Relaxed point defects in Ti19Al39Zr2 (Pmm2)

Each is one defect in a periodic cell, named by the atoms that it adds and removes. Nearby atoms may have rearranged, and its site needn't be the most stable one. Unless it was free, the lattice is the bulk crystal's, which may come from another functional.

One interstitial H atom (Al78HTi38Zr4, net moment 2.5 μB), relaxed in r2SCAN with the lattice free:
121
Lattice="3.9668 3.9653 0 0 7.9306 0 0 -19.8264 60.9642" pbc="T T T"
Ti 0 2.005 -0.005
Ti 1.959 3.964 -0.005
Ti 0 5.922 -0.005
Ti 2.008 7.929 -0.005
Al 1.984 1.981 2.027
Al 1.984 5.946 2.027
Ti 0 -0.002 2.286
Ti 0 3.964 2.271
Al 0 1.981 4.153
Al 1.985 3.964 4.154
Al 0 5.947 4.153
Al 1.983 7.929 4.154
Ti 0 -0.002 6.061
Ti 0 3.964 6.058
Al 1.984 1.981 6.252
Al 1.984 5.946 6.252
Al 0 -1.985 8.118
Al 0 1.982 8.118
Ti 1.983 -0.002 8.319
Ti 1.984 3.964 8.319
Al 0 -0.002 10.2
Al 1.984 1.981 10.201
Al 0 3.964 10.2
Al 1.984 5.946 10.201
Ti 1.984 -0.002 12.082
Ti 1.984 3.964 12.082
Al 0 -1.984 12.281
Al 0 1.981 12.281
Al 0 -3.967 14.149
Al 0 -0.002 14.149
Ti 1.984 -1.984 14.348
Ti 1.984 1.981 14.348
Al 0 -1.984 16.229
Al 1.984 -0.002 16.229
Al 0 1.981 16.229
Al 1.984 3.964 16.229
Ti 1.984 -1.984 18.111
Ti 1.984 1.981 18.111
Al 0 -3.967 18.311
Al 0 -0.002 18.311
Al 1.984 -3.967 20.175
Al 1.984 -0.002 20.175
Ti 0 -5.949 20.379
Ti 0 -1.984 20.379
Al 0 -3.967 22.254
Al 1.984 -1.984 22.26
Al 0 -0.002 22.254
Al 1.984 1.981 22.26
Ti 0 -5.949 24.125
Ti 0 -1.984 24.125
Al 1.984 -3.967 24.332
Al 1.984 -0.002 24.332
Al 1.984 -5.949 26.264
Al 1.984 -1.984 26.264
Zr 0 -7.932 26.53
Zr 0 -3.967 26.53
Al 0 -5.949 28.515
Al 1.984 -3.967 28.512
Al 0 -1.984 28.515
Al 1.984 -0.002 28.512
Zr 0 -7.932 30.597
Al 1.984 -5.949 30.592
Zr 0 -3.967 30.597
Al 1.984 -1.984 30.592
Al 0 -9.915 32.697
Al 1.984 -7.932 32.702
Al 0 -5.949 32.697
Al 1.984 -3.967 32.702
Ti 0 -7.932 34.553
Ti 0 -3.967 34.553
Al 1.984 -5.949 34.756
Al 1.984 -1.984 34.756
Al 1.984 -7.932 36.621
Al 1.984 -3.967 36.621
Ti 0 -9.915 36.821
Ti 0 -5.949 36.821
Al 0 -11.897 38.701
Al 1.984 -9.915 38.698
Al 0 -7.932 38.701
Al 1.984 -5.949 38.698
Ti 0 -9.915 40.578
Ti 0 -5.949 40.578
Al 1.984 -7.932 40.78
Al 1.984 -3.967 40.78
Al 0 -11.897 42.645
Al 0 -7.932 42.645
Ti 1.984 -9.915 42.845
Ti 1.984 -5.949 42.845
Al 0 -13.88 44.726
Al 1.984 -11.897 44.726
Al 0 -9.915 44.726
Al 1.984 -7.932 44.726
Ti 1.984 -9.915 46.607
Ti 1.984 -5.949 46.607
Al 0 -11.897 46.807
Al 0 -7.932 46.807
Al 0 -13.88 48.674
Al 0 -9.915 48.674
Ti 1.984 -11.897 48.873
Ti 1.984 -7.932 48.873
Al 0 -15.863 50.755
Al 1.984 -13.88 50.754
Al 0 -11.897 50.755
Al 1.984 -9.915 50.754
Ti 1.984 -11.897 52.636
Ti 1.984 -7.932 52.636
Al 0 -13.88 52.837
Al 0 -9.914 52.837
Al 1.984 -13.88 54.703
Al 1.984 -9.915 54.703
Ti 0 -15.863 54.897
Ti 0 -11.897 54.895
Al 0 -17.846 56.802
Al 1.985 -15.863 56.801
Al 0 -13.879 56.802
Al 1.983 -11.897 56.801
Ti 0 -15.863 58.686
Ti 0 -11.897 58.677
Al 1.984 -13.88 58.924
Al 1.984 -9.915 58.924
H 0 -11.897 60.678
